Relaxed point defects in Rb2Ba22Si8O39 (P4/m)

Each is one defect in a periodic cell, named by the atoms that it adds and removes. Nearby atoms may have rearranged, and its site needn't be the most stable one. Unless it was free, the lattice is the bulk crystal's, which may come from another functional.

One interstitial O atom (Ba22O40Rb2Si8, net moment 2 μB), relaxed in r2SCAN with the lattice free:
72
Lattice="10.3718 0 0 10.3718 10.3718 0 20.7437 0 11.2123" pbc="T T T"
O 13.063 1.322 1.788
O 6.458 2.627 1.785
O 9.068 2.68 1.788
O 13.01 3.932 1.785
O 18.134 6.447 1.785
O 11.704 7.699 1.788
O 14.314 7.751 1.785
O 18.081 9.057 1.788
Ba 5.2 0.003 2.784
Rb 10.386 0.003 2.783
Si 13.007 2.624 2.783
Si 18.137 2.624 2.783
Ba 10.386 5.189 2.784
Ba 15.572 5.189 2.783
Si 13.007 7.755 2.783
Si 18.138 7.755 2.783
O 18.08 1.321 3.778
O 14.314 2.625 3.782
O 11.704 2.681 3.778
O 18.136 3.931 3.782
O 23.38 6.448 3.782
O 19.44 7.697 3.778
O 16.83 7.753 3.782
O 23.436 9.058 3.778
O 10.386 0.003 5.586
O 15.572 0.003 5.587
Ba 12.953 0.688 5.587
Ba 16.273 2.597 5.586
Ba 20.074 2.571 5.587
Ba 23.351 4.488 5.586
O 15.572 5.189 5.586
O 20.758 5.189 5.587
Ba 18.164 5.89 5.586
Ba 21.442 7.808 5.587
Ba 25.243 7.782 5.586
Ba 28.562 9.691 5.587
O 18.08 1.322 7.394
O 24.686 2.628 7.391
O 22.076 2.681 7.394
O 18.133 3.932 7.391
O 23.383 6.447 7.391
O 29.812 7.698 7.394
O 27.201 7.75 7.391
O 23.436 9.057 7.394
Ba 15.572 0.003 8.39
Rb 20.758 0.003 8.389
Si 23.379 2.625 8.389
Si 28.508 2.624 8.389
Ba 20.758 5.189 8.39
Ba 25.944 5.189 8.389
Si 23.379 7.754 8.389
Si 28.509 7.754 8.389
O 23.436 1.322 9.384
O 27.201 2.626 9.388
O 29.812 2.682 9.384
O 23.38 3.932 9.388
O 28.507 6.447 9.388
O 32.448 7.697 9.384
O 35.058 7.753 9.388
O 28.452 9.057 9.384
O 20.758 0.003 11.192
O 25.944 0.003 11.194
Ba 28.562 0.687 11.193
Ba 25.243 2.597 11.193
Ba 31.814 2.571 11.193
Ba 28.536 4.488 11.193
O 25.944 5.189 11.193
O 31.13 5.189 11.194
Ba 33.723 5.89 11.193
Ba 30.446 7.808 11.193
Ba 37.017 7.782 11.193
Ba 33.697 9.691 11.193
